Relaxed crystal structures

LiCuGa2Se4 (I-4), relaxed in r2SCANh:
{"group": "I-4", "cell": {"a": 5.697, "c": 11.012}, "sites": [["Li", "2a", 0, 0, 0], ["Cu", "2c", 0, 0.5, 0.25], ["Ga", "2b", 0, 0, 0.5], ["Ga", "2d", 0, 0.5, 0.75], ["Se", "8g", 0.2447, 0.2425, 0.3727]]}

LiCuAl2Se4 (I-4), relaxed in r2SCANh:
{"group": "I-4", "cell": {"a": 5.692, "c": 10.957}, "sites": [["Li", "2a", 0, 0, 0], ["Cu", "2c", 0, 0.5, 0.25], ["Al", "2b", 0, 0, 0.5], ["Al", "2d", 0, 0.5, 0.75], ["Se", "8g", 0.2451, 0.2379, 0.3729]]}

LiCuB2Se4 (I-4), relaxed in r2SCANh:
{"group": "I-4", "cell": {"a": 5.419, "c": 9.343}, "sites": [["Li", "2a", 0, 0, 0], ["Cu", "2c", 0, 0.5, 0.25], ["B", "2b", 0, 0, 0.5], ["B", "2d", 0, 0.5, 0.75], ["Se", "8g", 0.2476, 0.1951, 0.3747]]}

Li3CuBe2Se4 (I-42m), relaxed in r2SCANh:
{"group": "I-42m", "cell": {"a": 5.433, "c": 11.364}, "sites": [["Cu", "2a", 0, 0, 0], ["Li", "2b", 0, 0, 0.5], ["Li", "4c", 0, 0.5, 0], ["Be", "4d", 0, 0.5, 0.25], ["Se", "8i", 0.2472, 0.2472, 0.1395]]}

CuMg2AlSe4 (I-4), relaxed in r2SCANh:
{"group": "I-4", "cell": {"a": 5.767, "c": 11.454}, "sites": [["Mg", "2a", 0, 0, 0], ["Mg", "2c", 0, 0.5, 0.25], ["Cu", "2b", 0, 0, 0.5], ["Al", "2d", 0, 0.5, 0.75], ["Se", "8g", 0.2546, 0.2279, 0.374]]}

CuBe2AlSe4 (I-4), relaxed in r2SCANh:
{"group": "I-4", "cell": {"a": 5.373, "c": 10.648}, "sites": [["Al", "2a", 0, 0, 0], ["Cu", "2c", 0, 0.5, 0.25], ["Be", "2b", 0, 0, 0.5], ["Be", "2d", 0, 0.5, 0.75], ["Se", "8g", 0.2514, 0.225, 0.3744]]}

Li4CuAlSe4 (I-42m), relaxed in r2SCANh:
{"group": "I-42m", "cell": {"a": 5.76, "c": 11.581}, "sites": [["Al", "2a", 0, 0, 0], ["Cu", "2b", 0, 0, 0.5], ["Li", "4d", 0, 0.5, 0.25], ["Li", "4e", 0, 0, 0.2624], ["Se", "8i", 0.2395, 0.2395, 0.1198]]}

Li4CuAlSe4 (I222), relaxed in r2SCANh:
{"group": "I222", "cell": {"a": 6.32, "b": 10.698, "c": 5.535}, "sites": [["Al", "2a", 0, 0, 0], ["Cu", "2c", 0, 0, 0.5], ["Se", "8k", 0.2332, 0.1263, 0.2363], ["Li", "8k", 0.1447, 0.3667, 0.2482]]}

Li4CuAlSe4 (P-42m), relaxed in r2SCANh:
{"group": "P-42m", "cell": {"a": 5.796, "c": 5.811}, "sites": [["Al", "1a", 0, 0, 0], ["Cu", "1c", 0, 0, 0.5], ["Li", "1b", 0.5, 0.5, 0.5], ["Li", "1d", 0.5, 0.5, 0], ["Li", "2f", 0.5, 0, 0.5], ["Se", "4n", 0.2403, 0.2403, 0.2416]]}

CuBe3AlSe5 (P1), relaxed in r2SCANh:
{"group": "P1", "cell": {"a": 6.492, "b": 6.534, "c": 5.333, "alpha": 65.81, "beta": 65.83, "gamma": 80.16}, "sites": [["Cu", "1a", 0, 0, 0], ["Al", "1a", 0.593, 0.2043, 0.6116], ["Be", "1a", 0.1951, 0.4145, 0.1918], ["Be", "1a", 0.802, 0.6052, 0.7998], ["Be", "1a", 0.3912, 0.8004, 0.4186], ["Se", "1a", 0.2954, 0.1041, 0.0879], ["Se", "1a", 0.9083, 0.3244, 0.6346], ["Se", "1a", 0.493, 0.5186, 0.2374], ["Se", "1a", 0.099, 0.6895, 0.8439], ["Se", "1a", 0.6863, 0.8877, 0.4715]]}

Li5CuSe3 (Imm2), relaxed in r2SCAN:
{"group": "Imm2", "cell": {"a": 4.183, "b": 12.57, "c": 5.916}, "sites": [["Cu", "2a", 0, 0, 0], ["Li", "2a", 0, 0, 0.5], ["Li", "4d", 0, 0.3325, -0.0017], ["Li", "4d", 0, 0.3382, 0.4965], ["Se", "2b", 0, 0.5, 0.7435], ["Se", "4d", 0, 0.1645, 0.7508]]}

Li5CuSe3 (Imm2), relaxed in r2SCANh:
{"group": "Imm2", "cell": {"a": 4.181, "b": 12.56, "c": 5.914}, "sites": [["Cu", "2a", 0, 0, 0], ["Li", "2a", 0, 0, 0.5005], ["Li", "4d", 0, 0.3325, -0.0016], ["Li", "4d", 0, 0.3381, 0.4962], ["Se", "2b", 0, 0.5, 0.7442], ["Se", "4d", 0, 0.1649, 0.7504]]}

Li5CuSe3 (I-4m2), relaxed in r2SCANh:
{"group": "I-4m2", "cell": {"a": 4.188, "c": 17.689}, "sites": [["Cu", "2a", 0, 0, 0], ["Li", "2b", 0, 0, 0.5], ["Li", "4e", 0, 0, 0.1645], ["Li", "4e", 0, 0, 0.3338], ["Se", "4f", 0, 0.5, 0.081], ["Se", "2d", 0, 0.5, 0.75]]}

Li5CuSe3 (P3m1), relaxed in r2SCANh:
{"group": "P3m1", "cell": {"a": 4.181, "c": 10.244}, "sites": [["Se", "1a", 0, 0, 0], ["Se", "1c", "2/3", "1/3", 0.3267], ["Se", "1b", "1/3", "2/3", 0.6619], ["Cu", "1a", 0, 0, 0.2466], ["Li", "1a", 0, 0, 0.7462], ["Li", "1c", "2/3", "1/3", 0.0838], ["Li", "1c", "2/3", "1/3", 0.5787], ["Li", "1b", "1/3", "2/3", 0.4067], ["Li", "1b", "1/3", "2/3", 0.916]]}
